Relaxed structures from a DFT study of interstitial C near the interface of SiO2 on the polar faces of 4H-SiC

They can include metastable forms and reference structures, such as a clean host or a free molecule. Learned potentials proposed many of the starting structures, and made any amorphous part.

A periodic cell (C92H8O63Si120, charge -1, net moment 1 μB), relaxed in HSE06:
283
Lattice="11.0972 0 0 -0.4268 11.089 0 -0.8096 0.6209 25.9901" pbc="T T T"
C 4.07 4.628 0.433
C 4.943 1.646 0.646
C 0.945 5.284 0.615
C 6.171 6.869 0.64
C 3.172 7.635 0.561
C 7.974 1.043 0.74
C 7.066 3.869 0.711
C 8.283 9.03 0.698
C 5.32 9.858 0.721
C 10.86 0.115 0.776
C 1.899 2.381 0.767
C 10.022 3.049 0.785
C 9.184 6.067 0.8
C 0.193 8.289 0.808
C 2.329 10.559 0.758
Si 2.703 5.836 1.016
Si 3.638 2.911 1.231
Si 5.775 5.109 1.192
Si 4.893 8.125 1.232
Si 7.856 7.321 1.344
Si 1.911 8.81 1.341
Si 7.043 10.332 1.273
Si 1.473 0.662 1.393
Si 6.609 2.179 1.354
Si 0.616 3.585 1.38
Si 8.747 4.316 1.388
Si -0.213 6.574 1.423
Si 9.993 9.498 1.387
Si 4.044 11.052 1.364
Si 9.643 1.368 1.508
C 2.66 5.81 2.875
C 5.773 5.092 3.067
C 4.905 8.112 3.09
C 6.599 2.163 3.24
C 3.634 2.911 3.163
C 7.878 7.322 3.229
C 1.926 8.793 3.233
C 7.04 10.316 3.191
C 4.046 11.033 3.244
C 1.482 0.667 3.269
C 9.61 1.389 3.34
C 0.624 3.611 3.257
C 8.738 4.357 3.26
C -0.213 6.568 3.281
C 10.01 9.52 3.266
Si 4.405 6.326 3.388
Si 5.316 3.424 3.838
Si 2.358 4.162 3.805
Si 7.43 5.596 3.837
Si 1.542 7.041 3.849
Si 6.584 8.568 3.82
Si 6.177 0.437 3.863
Si 3.201 1.186 3.862
Si 0.222 1.902 3.925
Si 8.304 2.637 3.895
Si 10.452 4.846 3.894
Si 9.591 7.796 3.889
Si 3.632 9.278 3.862
Si 0.638 10.018 3.887
Si 8.734 10.75 3.904
C 3.913 6.232 5.016
C 2.325 4.113 5.745
C 7.457 5.591 5.742
C 6.59 8.586 5.732
C 6.176 0.43 5.76
C 3.199 1.179 5.766
C 0.202 1.897 5.801
C 8.302 2.634 5.777
C 5.325 3.421 5.755
C 10.446 4.848 5.778
C 1.444 7.084 5.77
C 9.571 7.81 5.775
C 3.631 9.286 5.774
C 0.633 10.033 5.781
C 8.732 10.759 5.786
C 4.568 6.384 6.265
Si 1.492 0.674 6.405
Si 9.585 1.398 6.39
Si 6.586 2.154 6.384
Si 3.613 2.918 6.389
Si 0.644 3.628 6.393
Si 8.739 4.362 6.377
Si 2.755 5.859 6.39
Si -0.232 6.585 6.389
Si 7.853 7.332 6.36
Si 1.913 8.783 6.394
Si 10.019 9.53 6.4
Si 7.023 10.29 6.398
Si 4.044 11.025 6.396
Si 5.805 5.101 6.496
Si 4.934 8.129 6.513
C 7.857 7.336 8.248
C 1.486 0.675 8.301
C 9.581 1.394 8.268
C 6.587 2.13 8.277
C 3.618 2.897 8.296
C 0.64 3.629 8.277
C 8.733 4.356 8.268
C -0.226 6.58 8.271
C 1.911 8.799 8.293
C 10.015 9.537 8.291
C 7.018 10.288 8.301
C 4.041 11.031 8.303
C 5.767 5.09 8.359
C 2.71 5.834 8.352
C 4.905 8.117 8.384
Si 9.156 6.117 8.841
Si 7.88 0.921 8.925
Si 4.883 1.664 8.949
Si 1.913 2.41 8.931
Si 10.044 3.107 8.861
Si 7.011 3.843 8.895
Si 4.023 4.623 8.94
Si 6.17 6.84 8.934
Si 3.184 7.558 8.941
Si 0.201 8.298 8.909
Si 8.298 9.049 8.911
Si 2.337 10.524 8.923
Si -0.658 11.268 8.912
Si 1.035 5.345 8.952
Si 5.318 9.816 8.98
C 10.052 3.092 10.727
C 6.996 3.835 10.738
C 9.155 6.122 10.694
C 7.882 0.923 10.842
C 1.909 2.414 10.845
C 6.169 6.835 10.828
C 0.193 8.295 10.806
C 8.295 9.047 10.813
C 2.33 10.528 10.818
C -0.666 11.276 10.81
C 4.882 1.657 10.887
C 4.037 4.612 10.855
C 1.033 5.339 10.862
C 3.19 7.572 10.853
C 5.314 9.805 10.874
Si 8.739 4.354 11.12
Si 1.474 0.679 11.417
Si 5.773 5.09 11.412
Si -0.265 6.562 11.418
Si 7.882 7.302 11.412
Si 1.896 8.802 11.432
Si 10.015 9.544 11.405
Si 9.589 1.426 11.464
Si 6.609 2.159 11.477
Si 3.601 2.907 11.515
Si 0.6 3.621 11.476
Si 2.758 5.845 11.47
Si 4.899 8.068 11.486
Si 7.026 10.285 11.463
Si 4.02 11.009 11.502
C 8.748 4.342 12.843
C 1.475 0.68 13.279
C 5.82 5.081 13.296
C -0.287 6.536 13.322
C 7.903 7.272 13.309
C 1.876 8.8 13.309
C 10.016 9.56 13.279
C 9.584 1.454 13.446
C 6.622 2.175 13.411
C 0.564 3.624 13.432
C 2.783 5.861 13.38
C 4.918 8.059 13.432
C 7.024 10.282 13.352
C 4.015 10.985 13.425
C 3.582 2.922 13.481
Si 7.641 5.438 13.813
Si 8.359 2.882 13.893
Si 10.199 4.795 13.869
Si 4.553 6.299 13.939
Si 1.421 7.075 13.909
Si 9.597 7.818 13.866
Si 0.617 10.048 13.894
Si 8.732 10.778 13.945
Si 6.168 0.427 13.982
Si 3.159 1.151 13.977
Si 0.224 1.874 14.005
Si 5.348 3.414 13.979
Si 6.664 8.528 13.979
Si 3.552 9.218 14.047
Si 2.247 4.197 14.051
C 8.723 4.407 15.157
H 1.26 7.151 15.357
O 9.543 7.952 15.498
O 0.667 10.213 15.541
O 6.052 0.424 15.6
O 2.947 1.032 15.61
O 5.501 3.626 15.614
O 4.784 6.162 15.572
O 6.992 8.566 15.612
O 8.739 10.518 15.579
O 0.421 1.654 15.669
O 1.992 4.481 15.67
O 3.316 8.943 15.668
Si 8.487 9.009 16.139
Si 1.524 0.542 16.227
H 8.703 4.446 16.242
Si 5.173 4.913 16.534
H 10.391 1.759 17.076
Si 2.39 5.135 17.1
O 2.43 6.749 17.108
Si 3.065 8.244 17.119
Si 6.209 0.746 17.155
O 7.44 1.772 17.323
O 3.868 4.576 17.427
O 6.256 5.273 17.673
O 8.74 8.95 17.709
O 4.88 1.466 17.753
O 4.522 8.185 17.802
O 1.216 11.489 17.83
O 10.011 1.556 17.94
O 6.054 10.41 17.889
O 2.073 9.092 18.077
O 1.484 4.581 18.32
Si 8.599 2.156 18.378
O 8.696 3.778 18.51
O 8.925 6.477 18.712
Si 5.559 9.068 18.65
Si 8.371 7.984 18.942
Si 1.464 10.315 18.944
Si 4.535 2.215 19.148
O 6.762 8.071 19.055
O 2.973 2.599 19.27
Si 5.86 5.033 19.264
O 5.459 3.482 19.435
Si 8.677 5.069 19.487
Si 1.865 3.703 19.639
H 4.817 5.935 19.742
O 0.051 10.011 19.651
O 8.167 1.455 19.769
O 4.834 9.547 19.996
O 7.207 5.22 20.143
O 0.513 2.995 20.176
O 2.489 10.654 20.173
O 4.936 1.157 20.29
O 9.033 8.583 20.272
O 9.776 4.844 20.64
Si 4.039 10.76 20.68
Si 10.077 9.682 20.814
O 2.417 4.654 20.854
Si 8.663 1.159 21.271
Si -0.524 3.588 21.283
O 9.234 10.972 21.3
O 9.53 2.453 21.724
O 1.015 6.677 21.744
O -0.248 9.009 22.065
O 7.336 0.937 22.185
Si 1.639 5.238 22.158
O 4.516 10.674 22.222
O 0.407 4.2 22.474
Si 0.165 7.619 22.752
Si 5.625 11.525 23.062
O 9.918 6.797 23.184
O 2.539 5.49 23.471
O 5.226 1.559 23.839
O 1.139 7.903 24.016
O 8.759 4.447 24.091
O 4.143 3.692 24.179
O 3.935 8.201 24.223
O 6.684 8.267 24.24
O 9.757 2.04 24.326
O 5.079 6.008 24.252
O 2.356 10.128 24.287
O 8.725 10.385 24.347
O 6.188 10.66 24.283
O 0.003 11.274 24.341
O 2.635 1.592 24.375
Si 9.515 5.867 24.442
Si 3.699 5.164 24.562
Si 2.436 8.578 24.721
Si 4.089 2.213 24.755
Si 5.324 7.529 24.771
Si 7.329 9.676 24.834
Si 1.503 11.331 24.909
Si 9.637 11.641 24.907
Si 8.787 3.12 25.06
O -0.179 5.612 25.226
O 8.508 6.757 25.35
O 7.455 2.123 25.351
H 6.33 4.424 25.612
H 4.496 10.561 25.624
H 1.006 3.007 25.663
H -0.636 8.874 25.703

A periodic cell (C92H8O63Si120, charge -1, net moment 1 μB), relaxed in HSE06:
283
Lattice="11.0972 0 0 -0.4268 11.089 0 -0.8096 0.6209 25.9901" pbc="T T T"
C 4.094 4.601 0.453
C 4.953 1.618 0.645
C 3.182 7.614 0.601
C 7.978 1.033 0.746
C 0.985 5.288 0.69
C 6.163 6.849 0.701
C 8.285 9.021 0.716
C 10.863 0.103 0.782
C 1.9 2.371 0.769
C 10.029 3.043 0.798
C 7.053 3.875 0.781
C 9.191 6.055 0.797
C 0.191 8.283 0.8
C 5.317 9.803 0.791
C 2.331 10.557 0.755
Si 2.788 5.816 1.106
Si 3.646 2.883 1.23
Si 5.75 5.11 1.288
Si 4.877 8.069 1.337
Si 1.91 8.811 1.333
Si 7.043 10.314 1.29
Si 1.473 0.653 1.4
Si 6.612 2.163 1.36
Si 0.625 3.578 1.393
Si 8.753 4.312 1.404
Si -0.218 6.569 1.418
Si 7.861 7.309 1.362
Si 9.996 9.489 1.403
Si 4.045 11.029 1.371
Si 9.647 1.357 1.514
C 2.804 5.791 2.985
C 6.607 2.138 3.243
C 3.64 2.877 3.155
C 5.747 5.093 3.186
C 7.882 7.316 3.239
C 4.875 8.056 3.221
C 1.919 8.799 3.202
C 7.038 10.303 3.203
C 4.04 11.019 3.249
C 1.474 0.656 3.272
C 9.613 1.385 3.345
C 0.635 3.612 3.269
C 8.752 4.352 3.274
C -0.224 6.557 3.256
C 10.005 9.516 3.281
Si 1.529 7.029 3.75
Si 5.322 3.375 3.839
Si 2.37 4.129 3.798
Si 4.443 6.313 3.797
Si 6.584 8.559 3.839
Si 6.17 0.418 3.866
Si 3.188 1.164 3.858
Si 0.224 1.902 3.928
Si 8.309 2.633 3.895
Si 10.468 4.862 3.895
Si 7.45 5.592 3.853
Si 9.604 7.801 3.919
Si 3.589 9.282 3.867
Si 0.625 9.994 3.92
Si 8.729 10.748 3.911
C 1.888 6.648 5.444
C 5.331 3.364 5.745
C 2.4 4.024 5.727
C 7.465 5.595 5.749
C 4.551 6.295 5.719
C 0.92 7.64 5.689
C 6.509 8.584 5.74
C 6.15 0.417 5.76
C 3.186 1.148 5.765
C 0.179 1.98 5.801
C 8.297 2.651 5.777
C 10.455 4.925 5.779
C 9.402 7.881 5.789
C 3.534 9.289 5.77
C 0.539 10.215 5.801
C 8.685 10.791 5.789
Si 1.452 0.771 6.417
Si 9.572 1.423 6.385
Si 6.591 2.133 6.376
Si 3.645 2.836 6.386
Si 0.654 3.692 6.372
Si 8.748 4.381 6.371
Si 5.784 5.083 6.358
Si 2.943 5.666 6.414
Si -0.406 6.702 6.413
Si 7.763 7.353 6.372
Si 4.823 8.052 6.362
Si 1.781 8.995 6.443
Si 9.967 9.575 6.402
Si 6.987 10.283 6.395
Si 4.019 11.004 6.389
C 1.471 0.707 8.313
C 9.571 1.408 8.263
C 6.579 2.13 8.265
C 3.62 2.884 8.295
C 0.645 3.652 8.259
C 8.727 4.368 8.257
C 5.729 5.108 8.251
C 2.769 5.835 8.295
C -0.247 6.599 8.279
C 7.828 7.341 8.255
C 4.865 8.066 8.266
C 1.891 8.84 8.321
C 9.991 9.556 8.293
C 6.998 10.287 8.293
C 4.026 11.026 8.295
Si 10.04 3.122 8.847
Si 6.992 3.86 8.839
Si 9.135 6.126 8.842
Si 7.87 0.924 8.915
Si 4.883 1.653 8.944
Si 1.908 2.426 8.933
Si 4.041 4.604 8.935
Si 1.04 5.367 8.896
Si 6.141 6.835 8.895
Si 3.17 7.582 8.903
Si 0.178 8.322 8.905
Si 8.278 9.055 8.905
Si 5.293 9.786 8.921
Si 2.323 10.554 8.938
Si -0.672 11.285 8.911
C 10.048 3.106 10.713
C 6.977 3.853 10.693
C 9.141 6.131 10.689
C 7.872 0.931 10.83
C 1.902 2.429 10.841
C 4.035 4.613 10.838
C 1.042 5.359 10.817
C 6.147 6.837 10.794
C 3.177 7.578 10.819
C 0.178 8.311 10.8
C 8.282 9.054 10.804
C 5.297 9.791 10.831
C 2.318 10.547 10.824
C -0.676 11.288 10.807
C 4.876 1.657 10.877
Si 8.724 4.362 11.097
Si 1.462 0.694 11.415
Si 5.765 5.099 11.394
Si 2.754 5.854 11.449
Si -0.27 6.575 11.394
Si 7.865 7.309 11.392
Si 1.883 8.813 11.416
Si 10 9.556 11.397
Si 7.009 10.288 11.44
Si 9.58 1.438 11.454
Si 6.6 2.171 11.454
Si 3.596 2.909 11.507
Si 0.597 3.639 11.456
Si 4.884 8.067 11.463
Si 4.014 11.008 11.487
C 8.731 4.343 12.821
C 1.466 0.689 13.274
C 5.811 5.087 13.276
C -0.295 6.54 13.298
C 7.889 7.277 13.288
C 1.867 8.805 13.295
C 10.005 9.568 13.269
C 7.01 10.287 13.332
C 9.574 1.462 13.437
C 6.614 2.184 13.389
C 0.555 3.637 13.413
C 2.775 5.867 13.358
C 4.907 8.062 13.409
C 4.011 10.988 13.411
C 3.575 2.928 13.47
Si 10.185 4.802 13.846
Si 7.631 5.444 13.794
Si 9.586 7.822 13.843
Si 8.348 2.889 13.878
Si 4.545 6.304 13.921
Si 1.411 7.079 13.891
Si 0.607 10.055 13.884
Si 8.719 10.783 13.931
Si 6.161 0.436 13.967
Si 3.152 1.155 13.966
Si 0.215 1.884 13.996
Si 5.341 3.421 13.963
Si 2.239 4.205 14.038
Si 6.653 8.533 13.96
Si 3.545 9.222 14.032
C 8.712 4.416 15.137
H 1.254 7.148 15.34
O 9.53 7.949 15.475
O 0.659 10.22 15.531
O 6.059 0.445 15.585
O 2.944 1.033 15.598
O 5.503 3.633 15.596
O 4.781 6.166 15.552
O 6.981 8.567 15.593
O 8.724 10.518 15.564
O 0.419 1.665 15.66
O 1.988 4.49 15.657
O 3.315 8.945 15.652
Si 8.477 9.006 16.122
Si 1.519 0.548 16.219
H 8.695 4.458 16.222
Si 5.174 4.92 16.518
Si 6.214 0.748 17.146
H 10.39 1.767 17.074
Si 2.39 5.139 17.09
O 2.43 6.754 17.092
Si 3.069 8.247 17.107
O 7.442 1.774 17.33
O 3.869 4.58 17.408
O 4.881 1.458 17.745
O 6.258 5.279 17.655
O 8.741 8.941 17.691
O 4.528 8.183 17.785
O 1.215 11.491 17.82
O 10.013 1.551 17.937
O 6.061 10.405 17.863
O 2.081 9.098 18.065
O 1.494 4.588 18.317
Si 8.604 2.154 18.385
O 8.705 3.775 18.513
Si 5.566 9.067 18.633
O 8.934 6.475 18.712
Si 8.378 7.983 18.933
Si 1.472 10.318 18.936
O 6.768 8.07 19.043
Si 4.539 2.213 19.14
Si 5.864 5.034 19.248
O 2.978 2.6 19.259
O 5.466 3.483 19.412
Si 8.684 5.068 19.489
Si 1.875 3.707 19.637
O 0.063 10.007 19.649
H 4.819 5.934 19.725
O 8.181 1.449 19.777
O 4.841 9.553 19.975
O 7.208 5.222 20.132
O 0.52 3.005 20.173
O 2.5 10.66 20.162
O 4.945 1.162 20.286
O 9.04 8.588 20.259
O 9.777 4.844 20.648
Si 4.051 10.762 20.671
Si 10.092 9.675 20.815
O 2.437 4.647 20.856
Si 8.68 1.152 21.279
Si -0.513 3.591 21.288
O 9.255 10.967 21.305
O 9.547 2.449 21.728
O 1.057 6.676 21.754
O -0.233 8.992 22.059
O 7.355 0.919 22.194
Si 1.668 5.231 22.168
O 4.533 10.662 22.21
O 0.427 4.2 22.475
Si 0.202 7.614 22.762
Si 5.637 11.506 23.065
O 9.972 6.777 23.206
O 2.567 5.47 23.484
O 5.234 1.542 23.832
O 1.169 7.907 24.026
O 8.833 4.435 24.105
O 4.168 3.677 24.192
O 9.764 2.018 24.335
O 5.1 5.994 24.289
O 3.953 8.185 24.259
O 6.689 8.245 24.296
O 2.383 10.116 24.322
O 6.186 10.639 24.292
O 0.01 11.251 24.343
O 2.643 1.582 24.366
O 8.726 10.369 24.357
Si 9.581 5.856 24.474
Si 3.722 5.147 24.586
Si 4.099 2.193 24.754
Si 5.329 7.51 24.826
Si 2.458 8.563 24.759
Si 7.331 9.665 24.857
Si 1.512 11.324 24.911
Si 9.646 11.62 24.916
Si 8.806 3.108 25.071
O -0.106 5.645 25.274
O 8.531 6.729 25.349
O 7.459 2.127 25.357
H 1.002 3.001 25.665
H 6.283 4.478 25.678
H -0.654 8.877 25.696
H 4.479 10.437 25.689

A periodic cell (C92H8O63Si120, charge -2), relaxed in HSE06:
283
Lattice="11.0972 0 0 -0.4268 11.089 0 -0.8096 0.6209 25.9901" pbc="T T T"
C 4.058 4.639 0.473
C 7.119 3.818 0.63
C 3.165 7.632 0.629
C 7.994 1.01 0.746
C 4.954 1.64 0.655
C 0.981 5.295 0.74
C 6.148 6.864 0.682
C 8.279 9.008 0.708
C 10.869 0.097 0.783
C 1.913 2.378 0.774
C 10.057 3.028 0.807
C 9.187 6.048 0.818
C 0.186 8.278 0.823
C 5.314 9.818 0.794
C 2.331 10.56 0.777
Si 5.824 5.054 1.15
Si 3.654 2.913 1.249
Si 2.758 5.864 1.185
Si 4.868 8.085 1.347
Si 7.046 10.301 1.308
Si 1.476 0.664 1.401
Si 6.637 2.159 1.356
Si 0.64 3.571 1.419
Si 8.76 4.289 1.404
Si 7.842 7.292 1.364
Si 1.895 8.82 1.366
Si 9.982 9.485 1.396
Si 4.05 11.054 1.381
Si 9.653 1.348 1.526
Si -0.229 6.571 1.459
C 6.104 4.749 2.883
C 2.664 5.905 3.117
C 6.652 2.045 3.235
C 3.651 2.933 3.157
C 7.842 7.291 3.232
C 4.815 8.167 3.216
C 7.04 10.251 3.216
C 1.484 0.677 3.275
C 0.681 3.61 3.289
C 8.838 4.307 3.27
C -0.264 6.573 3.306
C 1.883 8.828 3.251
C 9.991 9.507 3.272
C 4.033 11.078 3.253
C 9.633 1.361 3.354
Si 5.375 3.35 3.813
Si 2.402 4.17 3.841
Si 7.471 5.533 3.829
Si 6.197 0.385 3.871
Si 3.199 1.225 3.862
Si 0.233 1.903 3.933
Si 8.324 2.608 3.893
Si 10.487 4.82 3.905
Si 1.43 7.098 3.861
Si 9.537 7.789 3.897
Si 6.554 8.518 3.858
Si 3.578 9.378 3.876
Si 0.604 10.04 3.891
Si 8.721 10.73 3.911
C 5.431 5.393 4.033
Si 4.207 6.577 3.979
C 5.343 3.289 5.736
C 7.534 5.572 5.742
C 6.177 0.392 5.767
C 3.176 1.198 5.767
C 0.208 1.905 5.809
C 8.312 2.618 5.783
C 2.37 4.156 5.756
C 10.468 4.843 5.786
C 1.439 7.098 5.762
C 9.561 7.815 5.78
C 6.564 8.542 5.759
C 3.58 9.359 5.775
C 0.605 10.045 5.786
C 8.718 10.749 5.793
Si 5.682 5.158 5.943
C 4.295 6.503 5.875
Si 1.485 0.68 6.405
Si 9.583 1.393 6.386
Si 6.598 2.118 6.388
Si 3.648 2.911 6.38
Si 0.664 3.638 6.384
Si 8.747 4.351 6.384
Si 2.703 5.885 6.446
Si -0.247 6.584 6.375
Si 7.848 7.294 6.359
Si 4.844 8.13 6.435
Si 1.89 8.815 6.392
Si 9.999 9.53 6.401
Si 7.009 10.256 6.4
Si 4.031 11.059 6.394
C 5.708 5.129 8.187
C 7.849 7.334 8.243
C 1.477 0.679 8.302
C 9.579 1.391 8.266
C 6.588 2.127 8.275
C 3.615 2.9 8.29
C 0.643 3.633 8.271
C 8.733 4.353 8.269
C 2.722 5.854 8.332
C -0.229 6.587 8.26
C 4.876 8.104 8.318
C 1.895 8.81 8.291
C 10.003 9.539 8.293
C 7.011 10.285 8.3
C 4.03 11.04 8.301
Si 6.956 3.893 8.795
Si 9.144 6.116 8.822
Si 7.873 0.926 8.917
Si 4.883 1.671 8.935
Si 1.915 2.414 8.921
Si 10.035 3.108 8.85
Si 4.054 4.634 8.885
Si 1.033 5.351 8.929
Si 6.14 6.811 8.857
Si 3.178 7.579 8.927
Si 0.187 8.305 8.902
Si 8.284 9.043 8.901
Si 5.305 9.806 8.941
Si 2.329 10.535 8.916
Si -0.666 11.27 8.907
C 10.046 3.096 10.717
C 6.971 3.857 10.674
C 9.15 6.128 10.678
C 7.875 0.929 10.834
C 1.902 2.417 10.836
C 4.027 4.619 10.822
C 1.032 5.347 10.839
C 6.154 6.841 10.783
C 3.181 7.58 10.836
C 0.185 8.301 10.8
C 8.286 9.052 10.804
C 5.303 9.803 10.846
C 2.321 10.533 10.813
C -0.673 11.279 10.806
C 4.873 1.662 10.874
Si 8.716 4.357 11.077
Si 1.466 0.684 11.406
Si 9.581 1.431 11.45
Si 6.599 2.179 11.437
Si 5.76 5.102 11.37
Si 2.755 5.848 11.444
Si -0.274 6.566 11.397
Si 7.866 7.304 11.378
Si 1.887 8.808 11.419
Si 10.004 9.547 11.393
Si 7.015 10.29 11.441
Si 3.595 2.916 11.49
Si 0.593 3.625 11.456
Si 4.895 8.069 11.456
Si 4.015 11.013 11.481
C 8.728 4.343 12.807
C 1.466 0.685 13.271
C 5.807 5.089 13.265
C -0.297 6.538 13.303
C 7.89 7.275 13.284
C 1.867 8.804 13.299
C 10.006 9.564 13.269
C 7.012 10.287 13.335
C 9.573 1.459 13.435
C 6.612 2.186 13.381
C 0.553 3.631 13.415
C 2.774 5.866 13.357
C 4.909 8.064 13.409
C 4.009 10.991 13.411
C 3.572 2.93 13.464
Si 10.181 4.797 13.837
Si 7.627 5.442 13.78
Si 9.583 7.819 13.843
Si 8.345 2.888 13.865
Si 4.545 6.305 13.911
Si 1.411 7.077 13.889
Si 0.607 10.052 13.882
Si 8.72 10.782 13.928
Si 6.161 0.439 13.959
Si 3.151 1.158 13.961
Si 0.213 1.88 13.991
Si 5.339 3.424 13.951
Si 2.238 4.204 14.031
Si 6.653 8.532 13.956
Si 3.547 9.224 14.029
C 8.709 4.412 15.125
H 1.255 7.148 15.338
O 4.776 6.171 15.548
O 9.527 7.948 15.478
O 0.659 10.218 15.533
O 6.057 0.451 15.582
O 2.939 1.037 15.597
O 5.498 3.636 15.59
O 6.979 8.568 15.593
O 8.727 10.519 15.563
O 0.411 1.661 15.659
O 1.986 4.492 15.654
O 3.317 8.954 15.656
Si 8.475 9.008 16.117
Si 1.515 0.549 16.214
H 8.692 4.454 16.21
Si 5.17 4.923 16.507
Si 6.2 0.763 17.139
H 10.375 1.762 17.066
Si 2.388 5.147 17.081
O 2.43 6.761 17.093
Si 3.061 8.258 17.107
O 7.429 1.787 17.332
O 3.867 4.586 17.405
O 6.252 5.287 17.647
O 4.867 1.481 17.731
O 8.734 8.953 17.688
O 4.513 8.202 17.804
O 1.207 11.495 17.819
O 10.001 1.562 17.934
O 6.04 10.425 17.872
O 2.066 9.102 18.067
O 1.485 4.599 18.306
Si 8.593 2.165 18.384
O 8.694 3.787 18.513
Si 5.554 9.087 18.645
O 8.921 6.489 18.709
Si 8.368 7.999 18.931
Si 1.463 10.326 18.937
O 6.759 8.09 19.045
Si 4.526 2.231 19.128
Si 5.852 5.049 19.238
O 2.965 2.617 19.26
O 5.452 3.499 19.409
Si 8.67 5.082 19.486
Si 1.861 3.726 19.631
H 4.808 5.952 19.711
O 0.059 10.019 19.662
O 8.17 1.464 19.777
O 4.845 9.572 19.998
O 7.193 5.236 20.126
O 0.505 3.024 20.166
O 2.497 10.672 20.157
O 4.939 1.178 20.268
O 9.031 8.604 20.257
O 9.762 4.862 20.644
Si 4.044 10.785 20.678
O 2.417 4.677 20.842
Si 10.079 9.689 20.823
Si 8.665 1.169 21.283
Si -0.526 3.61 21.286
O 9.24 10.983 21.302
O 9.534 2.468 21.722
O 1.029 6.704 21.744
O -0.262 9.004 22.073
O 7.34 0.946 22.196
Si 1.649 5.261 22.156
O 4.508 10.718 22.222
O 0.417 4.221 22.465
Si 0.185 7.628 22.776
Si 5.625 11.545 23.084
O 9.971 6.774 23.228
O 2.541 5.514 23.467
O 5.244 1.597 23.853
O 1.152 7.923 24.035
O 8.866 4.429 24.127
O 4.085 3.701 24.203
O 9.821 2.023 24.323
O 5.06 6.006 24.293
O 3.926 8.19 24.253
O 6.674 8.253 24.271
O 2.383 10.117 24.342
O 8.71 10.381 24.35
O 6.169 10.643 24.283
O 2.643 1.57 24.377
O 0.013 11.221 24.357
Si 9.591 5.86 24.508
Si 3.666 5.18 24.6
Si 4.083 2.219 24.775
Si 5.31 7.528 24.819
Si 2.442 8.567 24.782
Si 7.317 9.669 24.854
Si 1.51 11.319 24.934
Si 9.648 11.617 24.918
Si 8.853 3.091 25.086
O -0.096 5.677 25.315
O 7.544 2.048 25.354
O 8.535 6.738 25.368
H 6.444 4.313 25.544
H 1.008 3.01 25.672
H -0.644 8.853 25.72
H 4.483 10.467 25.693
